Relaxed structures from a DFT study of the aqueous cleavage of the Si-N bond of Si(OH)3-NHSiH3 (a cluster model of silicon nitride) by acid hydrolysis with H3O⁺; 3 further explicit waters

They can include metastable forms and fragments. Learned potentials proposed many of the starting structures.

The reactants' complex (16 H, 1 N, 7 O and 2 Si atoms, charge +1, singlet), relaxed in B3LYP-D4 in a continuum of water:
26
pbc="F F F"
O -0.927 -1.567 0.646
Si -0.917 -1.261 -0.934
O -1.555 -2.472 -1.798
O -1.6 0.093 -1.465
N 0.868 -1.155 -1.362
Si 1.987 -2.471 -0.734
O -1.668 2.244 2.217
O 1.582 1.219 -0.074
O -0.862 2.406 -0.395
O 0.242 0.191 2.181
H -0.499 -0.912 1.291
H -1.427 -3.396 -1.535
H -1.36 0.986 -1.084
H 0.965 -1.072 -2.385
H 2.231 -2.138 0.68
H 3.207 -2.396 -1.558
H 1.264 -3.745 -0.903
H -1.211 2.464 0.529
H -1.547 3.005 2.808
H -2.587 1.96 2.355
H 2.404 1.703 -0.241
H 1.224 -0.232 -0.985
H 0.841 1.842 -0.261
H -1.126 3.224 -0.842
H 0.89 0.569 1.548
H -0.42 0.908 2.302

The products' complex (16 H, 1 N, 7 O and 2 Si atoms, charge +1, singlet), relaxed in B3LYP-D4 in a continuum of water:
26
pbc="F F F"
O 0.214 -2.028 1.006
Si -1.027 -1.134 1.631
O -1.32 -1.753 3.114
O -0.494 0.4 1.721
N 1.608 1.302 -0.885
Si 2.657 1.227 0.619
O 0.699 -1.245 -1.642
O -1.101 1.972 -0.386
O -2.378 -1.261 0.725
O -1.87 -0.255 -1.765
H 0.144 -2.994 1.052
H -2.05 -1.396 3.641
H -0.789 1.047 1.032
H 1.411 0.348 -1.278
H 4.034 1.455 0.138
H 2.482 -0.117 1.188
H 2.189 2.308 1.504
H 1.145 -1.884 -2.218
H 0.663 1.714 -0.707
H 2.036 1.858 -1.637
H -1.537 1.331 -0.996
H -1.628 2.785 -0.4
H -2.41 -0.416 -2.554
H -2.323 -0.934 -0.208
H 0.632 -1.669 -0.756
H -0.986 -0.659 -1.939

An intermediate (16 H, 1 N, 7 O and 2 Si atoms, charge +1, singlet), relaxed in B3LYP-D4 in a continuum of water:
26
pbc="F F F"
O -0.611 -0.81 -0.402
Si 0.997 -0.566 -0.147
O 1.821 0.549 -1.053
O 1.808 -1.522 0.935
N 1.355 -1.882 -1.528
Si 0.364 -1.768 -3.045
O -0.895 -0.087 3.086
O -0.737 2.845 0.471
O 0.707 0.734 1.206
O -2.466 0.706 0.974
H -1.289 -0.287 0.088
H 1.965 1.429 -0.678
H 1.976 -1.162 1.817
H 2.357 -1.846 -1.752
H 1.175 -2.375 -4.123
H 0.101 -0.348 -3.33
H -0.87 -2.542 -2.821
H -0.941 0.474 3.876
H 1.218 -2.812 -1.111
H 0.178 0.415 2.012
H -0.664 3.64 1.023
H -0.626 3.155 -0.443
H -2.096 1.594 0.781
H 0.248 1.575 0.914
H -1.675 0.16 2.539
H -3.398 0.732 0.711

An intermediate (16 H, 1 N, 7 O and 2 Si atoms, charge +1, singlet), relaxed in B3LYP-D4 in a continuum of water:
26
pbc="F F F"
O 0.556 -0.813 -2.309
Si 0.424 -0.144 -0.784
O 1.814 0.428 -0.03
O 0.518 -1.688 0.064
N 0.246 1.592 -1.801
Si -0.965 1.593 -3.143
O -1.033 0.263 -0.11
O 1.667 0.418 2.746
O 0.163 -1.656 2.532
O -2.324 -0.918 2.176
H 0.557 -1.78 -2.344
H 2.182 1.28 -0.306
H 1.307 -2.215 -0.133
H 0.032 2.332 -1.122
H -2.044 0.64 -2.833
H -1.509 2.967 -3.239
H -0.247 1.237 -4.381
H -1.43 -0.305 0.577
H -2.979 -1.635 2.15
H 1.16 1.847 -2.196
H 2.533 0.262 3.153
H 1.834 0.476 1.774
H -0.803 -1.377 2.581
H 0.332 -1.745 1.488
H 0.737 -0.845 2.778
H -2.729 -0.216 2.71
